Relaxed surfaces of NbPO2N2 (I41md)

Miller indices refer to the conventional cell with roughly a = 6.5 Å, c = 5.8 Å. A slab's termination, or an adsorbate's site, needn't be the most stable one. Unless it was free, the lattice is the bulk crystal's, which may come from another functional.

A (100) slab (16 N, 8 Nb, 16 O and 8 P atoms), relaxed in r2SCAN:
48
Lattice="5.8029 0 0 0 6.5194 0 0 0 26.9745" pbc="T T F"
N 4.099 0 7.425
O 3.209 3.26 7.489
N 5.528 2.096 8.433
N 5.528 4.423 8.433
P 2.961 0 8.549
O 1.908 1.155 8.521
P 4.399 3.26 8.471
O 1.908 5.364 8.521
Nb 5.594 0 8.572
Nb 1.416 3.26 8.708
N 3.97 0 9.831
O 3.5 3.26 9.796
O 0.471 0 10.72
N 1.172 3.26 10.651
P 1.565 0 11.852
Nb 4.359 0 11.859
N 2.604 1.213 11.862
O 4.871 2.105 11.869
P 0.13 3.26 11.873
Nb 2.948 3.26 11.852
O 4.871 4.414 11.869
N 2.604 5.307 11.862
O 0.511 0 13.024
N 1.173 3.26 13.061
N 4.075 0 13.914
O 3.412 3.26 13.95
Nb 0.047 0 15.123
P 3.031 0 15.102
O 1.97 1.154 15.105
N 5.506 2.047 15.112
Nb 1.458 3.26 15.115
P 4.466 3.26 15.123
N 5.506 4.472 15.112
O 1.97 5.365 15.105
N 4.073 0 16.324
O 3.372 3.26 16.255
N 1.068 3.26 17.143
O 0.599 0 17.178
Nb 4.318 0 18.267
P 0.06 3.26 18.425
Nb 2.692 3.26 18.403
P 1.498 0 18.503
N 2.626 1.163 18.542
O 4.809 2.104 18.454
O 4.809 4.415 18.454
N 2.626 5.356 18.542
O 0.307 0 19.486
N 1.197 3.26 19.55

A (110) slab (12 N, 6 Nb, 12 O and 6 P atoms), relaxed in r2SCAN:
36
Lattice="5.447 0 0 -2.3559 4.9111 0 0 0 28.0127" pbc="T T F"
N 1.87 4.186 7.333
O 1.137 0.729 7.389
P 3.109 4.871 8.155
Nb 1.593 2.627 8.346
N 3.394 3.468 8.982
O -0.346 1.136 9.14
N 0.525 3.495 9.734
O 2.526 1.273 9.783
Nb 4.27 2.416 10.547
P 0.287 4.837 10.577
O 3.875 0.378 11.435
N -0.998 4.382 11.385
N 0.2 1.933 12.001
O 2.732 2.831 12.024
P 1.482 2.346 12.851
Nb 3.09 4.896 12.854
N 1.658 1.009 13.694
O 1.376 3.677 13.684
N 4.381 1.009 14.319
O -1.348 3.677 14.329
P 4.206 2.346 15.162
Nb 0.366 4.896 15.159
N 2.924 1.933 16.011
O 0.009 2.831 15.989
O 1.152 0.378 16.578
N 1.725 4.382 16.628
P 3.011 4.837 17.436
Nb 1.547 2.416 17.466
O -0.198 1.273 18.23
N 3.249 3.495 18.279
O 2.378 1.136 18.873
N 0.67 3.468 19.03
Nb -1.13 2.627 19.667
P 0.385 4.871 19.858
O 3.86 0.729 20.624
N -0.854 4.186 20.68

A (310) slab (20 N, 10 Nb, 20 O and 10 P atoms), relaxed in r2SCAN with the first 25 atoms held:
60
Lattice="5.8029 0 0 -2.9014 10.308 0 0 0 26.2951" pbc="T T F"
O -0.972 5.093 10.961
N 2.588 4.238 11.246
N -1.764 9.926 11.513
P 1.553 3.092 11.628
Nb 4.337 3.092 11.628
N 1.138 6.567 11.743
N 2.588 1.947 12.01
O 4.831 1.092 12.295
O 3.38 6.852 12.598
P 0.102 0 12.659
Nb 2.887 0 12.659
O 0.478 3.456 12.72
O 1.929 9.216 13.023
N -0.313 8.361 13.308
N 4.039 3.741 13.575
P -1.349 7.216 13.69
Nb 1.436 7.216 13.69
N 1.138 0.382 13.805
N -0.313 6.07 14.072
O 1.929 5.215 14.357
O 3.38 0.667 14.659
Nb -0.015 4.123 14.721
P 3.003 4.123 14.721
O 3.38 7.58 14.782
O 1.929 3.031 15.085
N 4.191 1.905 7.401
O 1.717 2.985 8.01
P 2.936 2.113 8.438
O 0.347 8.88 8.502
Nb -0.14 1.979 8.573
O 2.055 0.853 8.845
N 5.524 0.059 9.04
P 1.507 9.235 9.445
N 1.225 5.813 9.477
N 3.969 2.545 9.654
Nb -1.438 9.311 9.666
N 2.668 8.154 9.754
O -0.967 7.257 10.16
O 0.459 2.699 10.552
P 0.099 6.171 10.556
Nb 2.738 6.173 10.581
O 0.59 9.631 10.694
N -0.331 2.22 15.489
N 1.017 7.874 15.626
Nb 1.381 1.003 15.666
P 4.348 1.1 15.863
N 4.033 4.531 15.861
N 5.484 0.018 16.26
O -1.049 9.394 16.495
O 0.603 4.7 16.669
O 3.176 1.418 16.819
P 0.005 8.286 16.845
Nb 2.628 8.253 16.83
O -1.051 7.217 17.285
N 2.476 6.339 17.612
Nb 4.171 5.159 17.735
P 1.452 5.096 17.948
N 1.141 8.676 17.902
N 2.721 4.131 18.361
O 0.223 5.253 18.895
